Relaxed surfaces of CuSe (P63mc)

Miller indices refer to the conventional cell with roughly a = 3.8 Å, c = 12.8 Å. A slab's termination, or an adsorbate's site, needn't be the most stable one. Unless it was free, the lattice is the bulk crystal's, which may come from another functional.

A (0001) slab (4 Cu and 4 Se atoms), relaxed in r2SCAN with the first 4 atoms held:
8
Lattice="3.7979 0 0 -1.899 3.2891 0 0 0 24.6978" pbc="T T F"
Se 0 0 5.833
Cu 0 2.193 6.649
Se 0 2.193 9.046
Cu 0 0 9.925
Se 0 0 12.274
Cu 1.899 1.096 13.283
Cu 0 0 14.811
Se 1.899 1.096 15.689

A (0001) slab with CO2H added as an adsorbate (1 C, 12 Cu, 1 H, 2 O and 12 Se atoms), relaxed in r2SCAN with the first 12 atoms held:
28
Lattice="0 6.5782 0 -5.6969 3.2891 0 0 0 24.6978" pbc="T T F"
Se -1.899 1.096 6.585
Se -3.798 4.385 6.585
Se 0 4.385 6.585
Cu 0 0 7.422
Cu -1.899 3.289 7.422
Cu -3.798 6.578 7.422
Cu -1.899 1.096 9.059
Cu -3.798 4.385 9.059
Cu 0 4.385 9.059
Se 0 0 9.925
Se -1.899 3.289 9.925
Se -3.798 6.578 9.925
Cu -0.005 0.005 12.33
Cu -1.904 3.3 12.288
Cu -3.794 6.589 12.277
Se -3.785 2.188 13.135
Se -5.694 5.512 13.121
Se -1.921 5.481 13.141
Cu -3.692 2.139 15.526
Cu -1.994 5.394 15.535
Cu -5.693 5.631 15.505
Se -5.694 3.318 16.143
Se -3.784 6.58 16.405
Se -1.895 3.271 16.474
H -0.824 1.668 18.146
C -0.054 6.492 18.179
O -5.364 8.799 18.714
O -0.552 0.974 18.777

A (0001) slab with CO2H added as an adsorbate (1 C, 12 Cu, 1 H, 2 O and 12 Se atoms), relaxed in r2SCAN with the first 12 atoms held:
28
Lattice="0 6.5782 0 -5.6969 3.2891 0 0 0 24.6978" pbc="T T F"
Se -1.899 1.096 6.585
Se -3.798 4.385 6.585
Se 0 4.385 6.585
Cu 0 0 7.422
Cu -1.899 3.289 7.422
Cu -3.798 6.578 7.422
Cu -1.899 1.096 9.059
Cu -3.798 4.385 9.059
Cu 0 4.385 9.059
Se 0 0 9.925
Se -1.899 3.289 9.925
Se -3.798 6.578 9.925
Cu -1.89 3.278 12.281
Cu -3.803 6.59 12.28
Cu -0.003 6.576 12.338
Se -3.777 2.188 13.141
Se -5.689 5.501 13.142
Se -1.926 5.467 13.106
Cu -3.629 2.197 15.528
Cu -2.021 5.411 15.494
Cu -5.611 5.626 15.53
Se -5.69 3.293 16.066
Se -1.816 3.307 16.434
Se -3.742 6.642 16.426
O -0.339 6.377 17.901
O -4.152 4.192 18.523
C -5.164 3.602 18.772
H -5.539 3.388 19.786

A (0001) slab with CO2H added as an adsorbate (1 C, 12 Cu, 1 H, 2 O and 12 Se atoms), relaxed in r2SCAN with the first 12 atoms held:
28
Lattice="0 6.5782 0 -5.6969 3.2891 0 0 0 24.6978" pbc="T T F"
Se 0 0 5.833
Se -1.899 3.289 5.833
Se -3.798 6.578 5.833
Cu -3.798 2.193 6.649
Cu 0 2.193 6.649
Cu -1.899 5.482 6.649
Se -3.798 2.193 9.046
Se 0 2.193 9.046
Se -1.899 5.482 9.046
Cu 0 0 9.925
Cu -1.899 3.289 9.925
Cu -3.798 6.578 9.925
Se -1.883 3.272 12.262
Se -3.798 6.61 12.267
Se -0.016 6.561 12.262
Cu -3.798 4.34 13.112
Cu -1.881 1.108 13.236
Cu -0.018 4.397 13.236
Cu -3.798 6.665 14.866
Se -3.798 4.408 15.454
Se -1.733 1.036 15.575
Se -0.166 4.325 15.575
Cu -5.578 3.245 16.462
Cu -2.018 3.245 16.462
O -4.931 2.878 18.244
O -2.665 2.878 18.244
C -3.798 2.82 18.779
H -3.798 2.695 19.874
